Relaxed structures: F-43m SiC(111)B on P-3m1 Hf2N2S(0001)

4 cells of SiC(111)B on 3 of Hf2N2S(0001), with [1-10] along [1-100]; the film is strained by +0.5% and +0.5% in the plane and +0.0% along its normal. The learned potential PET-MAD placed the film on the substrate, for up to three pairs of terminations. DFT then relaxed up to 6 Å on each side of the interface, with the rest of the substrate held and the rest of the film rigid, and the same atoms of each slab alone.

The interface (36 C, 24 Hf, 24 N, 12 S and 36 Si atoms), relaxed in r2SCAN+rVV10:
132
Lattice="0 6.1848 0 -5.3562 -3.0924 0 0 0 60.48" pbc="T T F"
N -1.786 -1.029 6.537
N -3.571 2.063 6.537
N -0.001 2.063 6.537
Hf -3.571 -2.061 7.07
Hf -1.786 1.032 7.07
Hf -0.001 4.124 7.07
S -5.355 -3.09 8.965
S -3.57 0.003 8.965
S -1.784 3.095 8.965
Hf -1.787 -1.031 10.849
Hf -3.572 2.062 10.849
Hf -0.001 2.062 10.849
N -3.571 -2.062 11.299
N -1.785 1.031 11.299
N 0 4.123 11.299
N -1.785 -1.031 13.019
N -3.571 2.062 13.019
N 0 2.062 13.019
Hf -3.571 -2.062 13.464
Hf -1.785 1.031 13.464
Hf 0 4.123 13.464
S -3.571 0 15.356
S 0 0 15.356
S -1.785 3.092 15.356
Hf -1.785 -1.031 17.248
Hf -3.571 2.062 17.248
Hf 0 2.062 17.248
N -3.571 -2.062 17.693
N -1.785 1.031 17.693
N 0 4.123 17.693
N -1.785 -1.031 19.413
N -3.571 2.062 19.413
N 0 2.062 19.413
Hf -3.571 -2.062 19.858
Hf -1.785 1.031 19.858
Hf 0 4.123 19.858
S -3.571 0 21.75
S 0 0 21.75
S -1.785 3.092 21.75
Hf -1.785 -1.031 23.642
Hf -3.571 2.062 23.642
Hf 0 2.062 23.642
N -3.571 -2.062 24.087
N -1.785 1.031 24.087
N 0 4.123 24.087
N -3.57 2.065 25.817
N -0.012 2.058 25.799
N -1.774 5.152 25.799
Hf -3.571 -2.051 26.246
Hf -5.351 1.022 26.251
Hf -1.79 1.022 26.251
S -3.582 -0.068 28.105
S -0.011 0.054 28.167
S -1.772 3.16 28.169
Hf -3.566 2.008 29.787
Hf -0.104 2.102 30.187
Hf -1.67 5.197 30.194
N -5.222 1.033 30.419
N -1.911 1.035 30.358
N -3.567 4.057 30.847
C -0.783 2.286 32.446
C -3.597 3.838 32.37
C -0.999 5.414 32.474
Si -2.56 2.327 33.036
Si -0.08 3.872 33.036
Si -0.04 0.72 33.061
Si -2.691 -0.808 33.163
C -2.661 2.31 34.936
C -5.341 -2.347 34.965
C -2.701 -0.79 35.017
C -5.338 0.772 34.953
Si -4.482 -0.789 35.597
Si -1.771 0.758 35.586
Si -4.45 2.306 35.58
Si -1.769 3.853 35.583
C -4.466 -0.788 37.483
C -1.78 0.76 37.474
C -4.453 2.303 37.474
C -1.778 3.848 37.475
Si -3.566 0.757 38.096
Si -0.887 2.304 38.096
Si -3.566 3.85 38.096
Si -0.887 5.396 38.096
C -3.566 0.757 39.981
C -0.888 2.304 39.981
C -3.566 3.85 39.981
C -0.888 5.396 39.981
Si -5.351 -2.335 40.607
Si -2.673 -0.789 40.607
Si -5.351 0.757 40.607
Si -2.673 2.304 40.607
C -5.351 -2.335 42.492
C -2.673 -0.789 42.492
C -5.351 0.757 42.492
C -2.673 2.304 42.492
Si -4.458 -0.789 43.118
Si -1.78 0.757 43.118
Si -4.458 2.304 43.118
Si -1.78 3.85 43.118
C -4.458 -0.789 45.003
C -1.78 0.757 45.003
C -4.458 2.304 45.003
C -1.78 3.85 45.003
Si -3.566 0.757 45.629
Si -0.887 2.304 45.629
Si -3.566 3.85 45.629
Si -0.887 5.396 45.629
C -3.566 0.757 47.515
C -0.888 2.304 47.515
C -3.566 3.85 47.515
C -0.888 5.396 47.515
Si -5.351 -2.335 48.14
Si -2.673 -0.789 48.14
Si -5.351 0.757 48.14
Si -2.673 2.304 48.14
C -2.684 -0.774 50.028
C -5.334 0.756 50.029
C -2.684 2.287 50.028
C -5.353 -2.336 50.075
Si -1.782 3.847 50.518
Si -4.457 -0.784 50.678
Si -1.79 0.756 50.677
Si -4.457 2.297 50.679
C -1.785 3.847 52.294
C -4.454 -0.776 52.654
C -1.801 0.755 52.652
C -4.453 2.288 52.656
Si -0.925 2.361 53.105
Si -3.499 3.849 53.109
Si -0.925 5.333 53.106
Si -3.568 0.756 53.361
C -1.782 3.85 53.992

The strained slab of F-43m SiC(111)B alone (36 C and 36 Si atoms), relaxed in r2SCAN+rVV10:
72
Lattice="0 6.1848 0 -5.3562 -3.0924 0 0 0 34.56" pbc="T T F"
C -0.869 2.252 6.537
C -3.621 3.842 6.534
C -0.869 5.43 6.534
Si -2.544 -1.031 7.068
Si -0.001 0.748 7.094
Si -2.545 2.528 7.067
Si -0.271 3.842 7.068
C -2.693 -0.774 8.958
C -5.329 0.748 8.958
C -0.001 0.748 9.011
C -2.693 2.27 8.958
Si -4.471 -0.809 9.584
Si -1.774 0.748 9.583
Si -4.471 2.305 9.584
Si -1.786 3.84 9.563
C -4.462 -0.794 11.481
C -1.792 0.748 11.481
C -4.462 2.29 11.481
C -1.786 3.841 11.464
Si -3.572 0.748 12.092
Si -0.894 2.295 12.092
Si -3.572 3.841 12.092
Si -0.894 5.387 12.092
C -3.572 0.749 13.978
C -0.894 2.295 13.978
C -3.572 3.841 13.978
C -0.894 5.387 13.978
Si -2.679 -0.798 14.604
Si -0.001 0.748 14.604
Si -2.679 2.295 14.604
Si -0.001 3.841 14.604
C -2.679 -0.798 16.489
C -0.001 0.749 16.489
C -2.679 2.295 16.489
C -0.001 3.841 16.489
Si -4.465 -0.798 17.115
Si -1.786 0.748 17.115
Si -4.465 2.295 17.115
Si -1.786 3.841 17.115
C -4.465 -0.798 19
C -1.786 0.748 19
C -4.465 2.295 19
C -1.786 3.841 19
Si -3.572 0.748 19.626
Si -0.894 2.295 19.626
Si -3.572 3.841 19.626
Si -0.894 5.387 19.626
C -3.572 0.749 21.511
C -0.894 2.295 21.511
C -3.572 3.841 21.511
C -0.894 5.387 21.511
Si -2.679 -0.798 22.137
Si -0.001 0.748 22.137
Si -2.679 2.295 22.137
Si -0.001 3.841 22.137
C -2.69 -0.783 24.025
C -5.34 0.747 24.025
C -2.691 2.277 24.024
C -0.003 0.748 24.071
Si -1.788 3.838 24.515
Si -4.463 -0.793 24.674
Si -1.796 0.747 24.673
Si -4.463 2.288 24.675
C -1.791 3.838 26.291
C -1.807 0.746 26.648
C -4.46 -0.785 26.651
C -4.459 2.28 26.653
Si -0.931 2.352 27.102
Si -3.506 3.84 27.105
Si -0.931 5.324 27.102
Si -3.574 0.747 27.357
C -1.788 3.841 27.988

The interface (36 C, 24 Hf, 24 N, 12 S and 36 Si atoms), relaxed in r2SCAN+rVV10:
132
Lattice="0 6.1848 0 -5.3562 -3.0924 0 0 0 60.48" pbc="T T F"
N -1.786 -1.029 6.634
N -3.571 2.063 6.634
N -0.001 2.063 6.634
Hf -3.571 -2.061 7.167
Hf -1.786 1.032 7.167
Hf -0.001 4.124 7.167
S -5.355 -3.09 9.061
S -3.57 0.003 9.061
S -1.784 3.095 9.061
Hf -1.787 -1.031 10.946
Hf -3.572 2.062 10.946
Hf -0.001 2.062 10.946
N -3.571 -2.062 11.396
N -1.785 1.031 11.396
N 0 4.123 11.396
N -1.785 -1.031 13.116
N -3.571 2.062 13.116
N 0 2.062 13.116
Hf -3.571 -2.062 13.561
Hf -1.785 1.031 13.561
Hf 0 4.123 13.561
S -3.571 0 15.453
S 0 0 15.453
S -1.785 3.092 15.453
Hf -1.785 -1.031 17.345
Hf -3.571 2.062 17.345
Hf 0 2.062 17.345
N -3.571 -2.062 17.79
N -1.785 1.031 17.79
N 0 4.123 17.79
N -1.785 -1.031 19.51
N -3.571 2.062 19.51
N 0 2.062 19.51
Hf -3.571 -2.062 19.955
Hf -1.785 1.031 19.955
Hf 0 4.123 19.955
S -3.571 0 21.847
S 0 0 21.847
S -1.785 3.092 21.847
Hf -1.785 -1.031 23.739
Hf -3.571 2.062 23.739
Hf 0 2.062 23.739
N -3.571 -2.062 24.184
N -1.785 1.031 24.184
N 0 4.123 24.184
N -1.786 -1.03 25.915
N -3.57 2.061 25.915
N 0 2.06 25.915
Hf -3.571 -2.062 26.331
Hf -1.786 1.031 26.329
Hf 0 4.123 26.326
S -3.585 0.002 28.277
S -5.353 3.078 28.277
S -1.776 3.101 28.277
Hf -5.35 -1.116 30.122
Hf -1.862 -0.998 30.122
Hf -3.504 2.107 30.122
N -1.786 1.029 30.587
N -3.572 4.121 30.598
N -0.002 4.121 30.712
Si -0.004 4.12 32.464
C -4.547 -0.432 33.382
C -4.505 2.462 33.383
C -1.675 4.144 33.382
C -1.791 1.027 33.604
Si -3.576 4.12 33.798
Si -0.928 -0.451 34.14
Si -3.502 1.019 34.14
Si -0.942 2.513 34.139
C -3.577 4.119 35.825
C -3.587 1.021 36.004
C -0.898 2.586 36.004
C -0.888 5.659 36.005
Si -5.349 -2.062 36.568
Si -2.688 -0.532 36.568
Si -2.693 2.583 36.568
Si -0.006 4.119 36.607
C -2.683 -0.519 38.471
C -0.005 1.027 38.471
C -2.683 2.573 38.471
C -0.005 4.12 38.471
Si -4.469 -0.519 39.096
Si -1.791 1.027 39.096
Si -4.469 2.573 39.096
Si -1.791 4.119 39.096
C -4.469 -0.519 40.981
C -1.791 1.027 40.981
C -4.469 2.573 40.981
C -1.791 4.12 40.981
Si -3.576 1.027 41.607
Si -0.898 2.573 41.607
Si -3.576 4.119 41.607
Si -0.898 5.666 41.607
C -3.576 -2.065 43.493
C -0.898 -0.519 43.493
C -3.576 1.027 43.493
C -0.898 2.573 43.493
Si -2.683 -0.519 44.118
Si -0.005 1.027 44.118
Si -2.683 2.573 44.118
Si -0.005 4.119 44.118
C -2.683 -0.519 46.004
C -0.005 1.027 46.004
C -2.683 2.573 46.004
C -0.005 4.12 46.004
Si -4.469 -0.519 46.629
Si -1.791 1.027 46.629
Si -4.469 2.573 46.629
Si -1.791 4.119 46.629
C -4.469 -0.519 48.515
C -1.791 1.027 48.515
C -4.469 2.573 48.515
C -1.791 4.12 48.515
Si -3.576 1.027 49.14
Si -0.898 2.573 49.14
Si -3.576 4.119 49.14
Si -0.898 5.666 49.14
C -3.58 -2.065 51.038
C -0.901 -0.52 51.017
C -3.58 1.023 51.039
C -0.896 2.572 51.038
Si -2.685 2.572 51.584
Si -2.693 -0.522 51.67
Si -0.004 1.032 51.671
Si -0.004 4.112 51.672
C -2.645 -0.524 53.549
C -0.028 0.988 53.552
C -2.686 2.569 53.595
C -0.027 4.148 53.555
Si -1.77 0.982 53.833
Si -4.516 2.569 53.832
Si -1.77 4.155 53.834

The strained slab of F-43m SiC(111)B alone (36 C and 36 Si atoms), relaxed in r2SCAN+rVV10:
72
Lattice="0 6.1848 0 -5.3562 -3.0924 0 0 0 34.56" pbc="T T F"
Si -2.686 2.573 6.669
C -1.847 1.119 7.534
C -4.366 2.573 7.534
C -1.847 4.027 7.534
C -4.472 -0.519 7.62
Si -0.901 -0.519 7.912
Si -3.635 -1.968 8.233
Si -3.635 0.929 8.233
Si -0.788 2.573 8.233
C -0.901 -0.52 9.933
C -3.574 1.036 10.099
C -0.911 2.573 10.099
C -3.574 4.111 10.099
Si -2.673 -0.519 10.67
Si -0.015 1.015 10.67
Si -2.686 2.573 10.698
Si -0.015 4.131 10.67
C -2.686 -0.519 12.566
C -0.008 1.027 12.566
C -2.686 2.573 12.566
C -0.008 4.119 12.566
Si -4.471 -0.519 13.192
Si -1.793 1.027 13.192
Si -4.471 2.573 13.192
Si -1.793 4.119 13.192
C -4.471 -0.519 15.078
C -1.793 1.027 15.078
C -4.471 2.573 15.078
C -1.793 4.119 15.078
Si -3.579 -2.066 15.703
Si -0.901 -0.519 15.703
Si -3.579 1.027 15.703
Si -0.901 2.573 15.703
C -3.579 -2.066 17.589
C -0.901 -0.519 17.589
C -3.579 1.027 17.589
C -0.901 2.573 17.589
Si -2.686 -0.519 18.214
Si -0.008 1.027 18.214
Si -2.686 2.573 18.214
Si -0.008 4.119 18.214
C -2.686 -0.519 20.1
C -0.008 1.027 20.1
C -2.686 2.573 20.1
C -0.008 4.119 20.1
Si -4.471 -0.519 20.725
Si -1.793 1.027 20.725
Si -4.471 2.573 20.725
Si -1.793 4.119 20.725
C -4.471 -0.519 22.611
C -1.793 1.027 22.611
C -4.471 2.573 22.611
C -1.793 4.119 22.611
Si -3.579 -2.066 23.236
Si -0.901 -0.519 23.236
Si -3.579 1.027 23.236
Si -0.901 2.573 23.236
C -3.583 -2.065 25.134
C -0.903 -0.52 25.113
C -3.583 1.023 25.135
C -0.899 2.572 25.134
Si -2.687 2.571 25.68
Si -2.696 -0.522 25.766
Si -0.006 1.032 25.767
Si -0.006 4.111 25.768
C -2.648 -0.525 27.645
C -0.03 0.987 27.648
C -2.688 2.569 27.691
C -0.029 4.148 27.651
Si -1.773 0.982 27.929
Si -4.518 2.569 27.928
Si -1.772 4.155 27.93
